Relaxed crystal structures

ZrNb5C5 (C2/m), relaxed in r2SCAN:
{"group": "C2/m", "cell": {"a": 10.04, "b": 4.536, "c": 6.342, "beta": 108.6}, "sites": [["Zr", "2a", 0, 0, 0], ["Nb", "2c", 0, 0, 0.5], ["Nb", "4i", 0.3256, 0, 0.6682], ["Nb", "4i", 0.3288, 0, 0.1599], ["C", "2b", 0, 0.5, 0], ["C", "4i", 0.1682, 0, 0.34], ["C", "4i", 0.1708, 0, 0.8312]]}

Zr2Nb4Mn7 (R-3m), relaxed in r2SCAN:
{"group": "R-3m", "cell": {"a": 5.142, "c": 27.446}, "sites": [["Mn", "3a", 0, 0, 0], ["Mn", "18h", 0.8362, 0.1638, 0.2562], ["Nb", "6c", 0, 0, 0.1633], ["Zr", "6c", 0, 0, 0.3539], ["Nb", "6c", 0, 0, 0.4553]]}

Zr2Nb4Mn7 (R-3m), relaxed in PBEsol:
{"group": "R-3m", "cell": {"a": 4.851, "c": 27.042}, "sites": [["Mn", "3a", 0, 0, 0], ["Mn", "18h", 0.8341, 0.1659, 0.2577], ["Nb", "6c", 0, 0, 0.1669], ["Zr", "6c", 0, 0, 0.3497], ["Nb", "6c", 0, 0, 0.4517]]}

Zr2Nb4Fe7 (R-3m), relaxed in r2SCAN:
{"group": "R-3m", "cell": {"a": 4.981, "c": 27.44}, "sites": [["Fe", "3a", 0, 0, 0], ["Fe", "18h", 0.8335, 0.1665, 0.2577], ["Nb", "6c", 0, 0, 0.1679], ["Zr", "6c", 0, 0, 0.3514], ["Nb", "6c", 0, 0, 0.4559]]}

Zr2Nb6Fe11 (P-6m2), relaxed in r2SCAN:
{"group": "P-6m2", "cell": {"a": 4.949, "c": 13.129}, "sites": [["Nb", "1c", "1/3", "2/3", 0], ["Nb", "1e", "2/3", "1/3", 0], ["Nb", "2g", 0, 0, 0.0927], ["Fe", "6n", 0.5011, 0.4989, 0.1907], ["Zr", "2g", 0, 0, 0.3115], ["Fe", "2h", "1/3", "2/3", 0.3451], ["Nb", "2i", "2/3", "1/3", 0.3867], ["Fe", "3k", 0.166, 0.834, 0.5]]}

Zr2Nb6Mn9Si2 (P-6m2), relaxed in r2SCAN:
{"group": "P-6m2", "cell": {"a": 5.026, "c": 13.261}, "sites": [["Nb", "1c", "1/3", "2/3", 0], ["Nb", "1e", "2/3", "1/3", 0], ["Nb", "2g", 0, 0, 0.0934], ["Mn", "6n", 0.5017, 0.4983, 0.1891], ["Zr", "2g", 0, 0, 0.3082], ["Si", "2h", "1/3", "2/3", 0.346], ["Nb", "2i", "2/3", "1/3", 0.3896], ["Mn", "3k", 0.1639, 0.8361, 0.5]]}

Zr2Nb6Mn9Be2 (P-6m2), relaxed in r2SCAN:
{"group": "P-6m2", "cell": {"a": 5.049, "c": 13.081}, "sites": [["Nb", "1c", "1/3", "2/3", 0], ["Nb", "1e", "2/3", "1/3", 0], ["Nb", "2g", 0, 0, 0.094], ["Mn", "6n", 0.5007, 0.4993, 0.1929], ["Zr", "2g", 0, 0, 0.3104], ["Be", "2h", "1/3", "2/3", 0.347], ["Nb", "2i", "2/3", "1/3", 0.3916], ["Mn", "3k", 0.1677, 0.8323, 0.5]]}

Zr2Nb6Mn9Be2 (P-6m2), no spin, relaxed in r2SCAN:
{"group": "P-6m2", "cell": {"a": 4.802, "c": 13.076}, "sites": [["Nb", "1c", "1/3", "2/3", 0], ["Nb", "1e", "2/3", "1/3", 0], ["Nb", "2g", 0, 0, 0.1016], ["Mn", "6n", 0.5001, 0.4999, 0.1943], ["Zr", "2g", 0, 0, 0.3126], ["Be", "2h", "1/3", "2/3", 0.3475], ["Nb", "2i", "2/3", "1/3", 0.3879], ["Mn", "3k", 0.1654, 0.8346, 0.5]]}

Zr2Nb6Mn9Si2 (P-6m2), no spin, relaxed in r2SCAN:
{"group": "P-6m2", "cell": {"a": 4.856, "c": 13.077}, "sites": [["Nb", "1c", "1/3", "2/3", 0], ["Nb", "1e", "2/3", "1/3", 0], ["Nb", "2g", 0, 0, 0.1009], ["Mn", "6n", 0.5018, 0.4982, 0.1912], ["Zr", "2g", 0, 0, 0.3105], ["Si", "2h", "1/3", "2/3", 0.348], ["Nb", "2i", "2/3", "1/3", 0.3884], ["Mn", "3k", 0.159, 0.841, 0.5]]}

Zr2Nb5WFe11 (P-6m2), relaxed in r2SCAN:
{"group": "P-6m2", "cell": {"a": 4.933, "c": 13.065}, "sites": [["Nb", "1c", "1/3", "2/3", 0], ["W", "1e", "2/3", "1/3", 0], ["Nb", "2g", 0, 0, 0.0917], ["Fe", "6n", 0.5018, 0.4982, 0.1883], ["Zr", "2g", 0, 0, 0.3105], ["Fe", "2h", "1/3", "2/3", 0.3434], ["Nb", "2i", "2/3", "1/3", 0.386], ["Fe", "3k", 0.1663, 0.8337, 0.5]]}

ZrNb2Fe5 (R3m), relaxed in r2SCAN:
{"group": "R3m", "cell": {"a": 9.925, "c": 12.228}, "sites": [["Nb", "3a", 0, 0, 0], ["Nb", "3a", 0, 0, 0.3733], ["Nb", "3a", 0, 0, 0.6154], ["Nb", "9b", 0.1728, 0.8272, 0.9634], ["Zr", "9b", 0.8294, 0.1706, 0.0431], ["Fe", "9b", 0.1661, 0.8339, 0.3341], ["Fe", "9b", 0.0843, 0.9157, 0.1713], ["Fe", "9b", 0.9153, 0.0847, 0.8303], ["Fe", "18c", -0.0003, 0.7511, 0.5005]]}

ZrNb2Fe4Co (R3m), relaxed in r2SCAN:
{"group": "R3m", "cell": {"a": 9.886, "c": 12.227}, "sites": [["Nb", "3a", 0, 0, 0], ["Nb", "3a", 0, 0, 0.3723], ["Nb", "3a", 0, 0, 0.6105], ["Nb", "9b", 0.173, 0.827, 0.9553], ["Zr", "9b", 0.8299, 0.1701, 0.0359], ["Fe", "9b", 0.1661, 0.8339, 0.328], ["Co", "9b", 0.085, 0.915, 0.169], ["Fe", "9b", 0.9159, 0.0841, 0.8245], ["Fe", "18c", -0.0004, 0.7501, 0.4948]]}

ZrNb2Fe5 (R-3m), relaxed in r2SCAN:
{"group": "R-3m", "cell": {"a": 9.917, "c": 12.232}, "sites": [["Zr", "3a", 0, 0, 0], ["Zr", "6c", 0, 0, 0.375], ["Nb", "18h", 0.1692, 0.8308, 0.9563], ["Fe", "9e", 0.5, 0, 0], ["Fe", "18h", 0.0857, 0.9143, 0.1723], ["Fe", "18g", 0.2512, 0, 0.5]]}

ZrNb2Fe4Ni (R3m), relaxed in r2SCAN:
{"group": "R3m", "cell": {"a": 9.868, "c": 12.181}, "sites": [["Nb", "3a", 0, 0, 0], ["Nb", "3a", 0, 0, 0.3793], ["Nb", "3a", 0, 0, 0.628], ["Nb", "9b", 0.1725, 0.8275, 0.9699], ["Zr", "9b", 0.829, 0.171, 0.0507], ["Fe", "9b", 0.1635, 0.8365, 0.3399], ["Fe", "9b", 0.0847, 0.9153, 0.1744], ["Ni", "9b", 0.915, 0.085, 0.834], ["Fe", "18c", -0.0004, 0.7524, 0.5073]]}

ZrNb2Fe5 (P63mc), relaxed in r2SCAN:
{"group": "P6_3mc", "cell": {"a": 9.951, "c": 8.114}, "sites": [["Nb", "2a", 0, 0, 0], ["Nb", "2b", "1/3", "2/3", 0.5657], ["Nb", "2b", "1/3", "2/3", 0.942], ["Zr", "6c", 0.1704, 0.8296, 0.0724], ["Nb", "6c", 0.1726, 0.8274, 0.4561], ["Fe", "6c", 0.5004, 0.4996, 0.0096], ["Fe", "6c", 0.9117, 0.0883, 0.2532], ["Fe", "6c", 0.4157, 0.5843, 0.2607], ["Fe", "12d", 0.4191, 0.0857, 0.259]]}

ZrNb2CrFe4 (R3m), relaxed in r2SCAN:
{"group": "R3m", "cell": {"a": 9.912, "c": 12.209}, "sites": [["Nb", "3a", 0, 0, 0], ["Nb", "3a", 0, 0, 0.3784], ["Nb", "3a", 0, 0, 0.6239], ["Nb", "9b", 0.1721, 0.8279, 0.9658], ["Zr", "9b", 0.8314, 0.1686, 0.0446], ["Cr", "9b", 0.165, 0.835, 0.3387], ["Fe", "9b", 0.0843, 0.9157, 0.1734], ["Fe", "9b", 0.9149, 0.0851, 0.831], ["Fe", "18c", -0.0021, 0.7503, 0.5038]]}

Zr2Nb3Fe7 (P-3m1), relaxed in r2SCAN:
{"group": "P-3m1", "cell": {"a": 4.999, "c": 8.237}, "sites": [["Nb", "1a", 0, 0, 0], ["Fe", "1b", 0, 0, 0.5], ["Zr", "2d", "1/3", "2/3", 0.0729], ["Nb", "2d", "1/3", "2/3", 0.4473], ["Fe", "6i", 0.8293, 0.1707, 0.2621]]}

Zr2Nb3Fe7 (P-3m1), relaxed in PBEsol:
{"group": "P-3m1", "cell": {"a": 4.907, "c": 8.029}, "sites": [["Nb", "1a", 0, 0, 0], ["Fe", "1b", 0, 0, 0.5], ["Nb", "2d", "1/3", "2/3", 0.0541], ["Zr", "2d", "1/3", "2/3", 0.4312], ["Fe", "6i", 0.829, 0.171, 0.2557]]}

ZrNb2Fe4Si (R3m), relaxed in PBEsol:
{"group": "R3m", "cell": {"a": 9.723, "c": 11.868}, "sites": [["Nb", "3a", 0, 0, 0], ["Nb", "3a", 0, 0, 0.3791], ["Nb", "3a", 0, 0, 0.6173], ["Nb", "9b", 0.1716, 0.8284, 0.9592], ["Zr", "9b", 0.8301, 0.1699, 0.0449], ["Si", "9b", 0.1649, 0.8351, 0.3345], ["Fe", "9b", 0.0839, 0.9161, 0.1724], ["Fe", "9b", 0.9151, 0.0849, 0.8303], ["Fe", "18c", -0.0008, 0.751, 0.501]]}

ZrNb2MnFe4 (R3m), relaxed in r2SCAN:
{"group": "R3m", "cell": {"a": 9.894, "c": 12.394}, "sites": [["Nb", "3a", 0, 0, 0], ["Nb", "3a", 0, 0, 0.3745], ["Nb", "3a", 0, 0, 0.6195], ["Nb", "9b", 0.172, 0.828, 0.962], ["Zr", "9b", 0.8295, 0.1705, 0.0441], ["Mn", "9b", 0.1655, 0.8345, 0.3343], ["Fe", "9b", 0.0843, 0.9157, 0.1701], ["Fe", "9b", 0.9151, 0.0849, 0.8326], ["Fe", "18c", -0.0005, 0.7515, 0.5006]]}
